Relaxed structures from a DFT study of gaseous RhCp(SMe2); name: (cyclopentadienyl)(dimethyl sulfide)rhodium

They can include metastable forms and fragments. An ion may have rearranged or come apart. Learned potentials proposed many of the starting structures.

The neutral form of RhCp(SMe2) (7 C, 11 H, 1 Rh and 1 S atoms, triplet), relaxed in ωB97X-D3(BJ):
20
pbc="F F F"
Rh 1.019 -0.12 -0.017
C 2.122 0.325 -1.909
C 0.897 -0.325 -2.263
C -0.182 0.529 -1.886
C 0.372 1.704 -1.296
C 1.792 1.582 -1.312
H 3.127 -0.043 -2.115
H 0.805 -1.287 -2.768
H -1.242 0.325 -2.043
H -0.19 2.559 -0.919
H 2.502 2.328 -0.954
C -0.611 -2.024 2.267
S -0.175 -0.305 1.963
C -1.808 0.356 1.62
H 0.324 -2.568 2.459
H -1.106 -2.458 1.387
H -1.263 -2.099 3.149
H -2.458 0.248 2.501
H -1.676 1.42 1.387
H -2.247 -0.15 0.749

The cation of RhCp(SMe2) (7 C, 11 H, 1 Rh and 1 S atoms, charge +1, doublet), relaxed in ωB97X-D3(BJ):
20
pbc="F F F"
Rh 0.195 0.517 0.437
C 1.664 2.069 -0.239
C 0.937 1.498 -1.311
C -0.479 1.815 -1.113
C -0.594 2.58 0.075
C 0.71 2.646 0.662
H 2.741 2.01 -0.084
H 1.352 0.965 -2.167
H -1.287 1.558 -1.799
H -1.515 2.974 0.505
H 0.951 3.124 1.613
C 0.82 -2.72 0.197
S -0.418 -1.563 -0.409
C -1.851 -2.076 0.55
H 0.941 -2.644 1.286
H 1.767 -2.48 -0.305
H 0.514 -3.739 -0.078
H -2.113 -3.105 0.268
H -2.681 -1.407 0.285
H -1.653 -2.021 1.629

The anion of RhCp(SMe2) (7 C, 11 H, 1 Rh and 1 S atoms, charge -1, doublet), relaxed in ωB97X-D3(BJ):
20
pbc="F F F"
Rh 0.879 0.072 0.004
C 2.26 0.573 -1.751
C 1.468 -0.537 -2.186
C 0.113 -0.099 -2.246
C 0.071 1.283 -1.881
C 1.4 1.707 -1.592
H 3.346 0.575 -1.635
H 1.837 -1.533 -2.438
H -0.745 -0.709 -2.536
H -0.823 1.908 -1.846
H 1.71 2.716 -1.315
C -1.152 -1.949 1.827
S -0.074 -0.482 1.854
C -1.369 0.629 2.492
H -0.524 -2.791 1.503
H -1.96 -1.811 1.091
H -1.582 -2.162 2.822
H -1.787 0.267 3.449
H -0.895 1.608 2.638
H -2.175 0.736 1.748

The neutral form of Rh(SMe2) (2 C, 6 H, 1 Rh and 1 S atoms, doublet), relaxed in ωB97X-D3(BJ):
10
pbc="F F F"
Rh 0.998 -2.485 0.577
C -0.805 0.252 1.106
S -0.326 -0.902 -0.198
C 0.581 0.265 -1.235
H -1.426 1.045 0.683
H -1.38 -0.311 1.839
H 0.074 0.678 1.589
H -0.092 1.058 -1.57
H 1.426 0.69 -0.693
H 0.951 -0.289 -2.097

The cation of Rh(SMe2) (2 C, 6 H, 1 Rh and 1 S atoms, charge +1, triplet), relaxed in ωB97X-D3(BJ):
10
pbc="F F F"
Rh 1.018 -2.479 0.577
C -0.82 0.242 1.132
S -0.397 -0.836 -0.247
C 0.602 0.271 -1.256
H -1.438 1.054 0.748
H -1.403 -0.344 1.843
H 0.075 0.638 1.608
H -0.038 1.083 -1.601
H 1.444 0.666 -0.688
H 0.956 -0.295 -2.117
